Relaxed surfaces of CoTe (P-3m1)

Miller indices refer to the conventional cell with roughly a = 3.9 Å, c = 6.8 Å. A slab's termination, or an adsorbate's site, needn't be the most stable one. Unless it was free, the lattice is the bulk crystal's, which may come from another functional.

A (0001) slab (8 Co and 8 Te atoms, net moment 2.2 μB), relaxed in r2SCAN:
16
Lattice="3.8633 0 0 0 6.8551 0 0 0 25.5896" pbc="T T F"
Te 0 2.209 7.139
Te 1.932 5.57 7.208
Co 1.932 1.016 8.39
Co 0 4.409 8.407
Co 0 2.102 9.73
Co 1.932 5.564 9.713
Te 0 4.404 10.916
Te 1.932 0.909 10.984
Te 1.932 5.489 14.606
Te 0 1.995 14.674
Co 1.932 0.834 15.877
Co 0 4.296 15.86
Co 0 1.989 17.182
Co 1.932 5.382 17.2
Te 1.932 0.828 18.381
Te 0 4.19 18.45
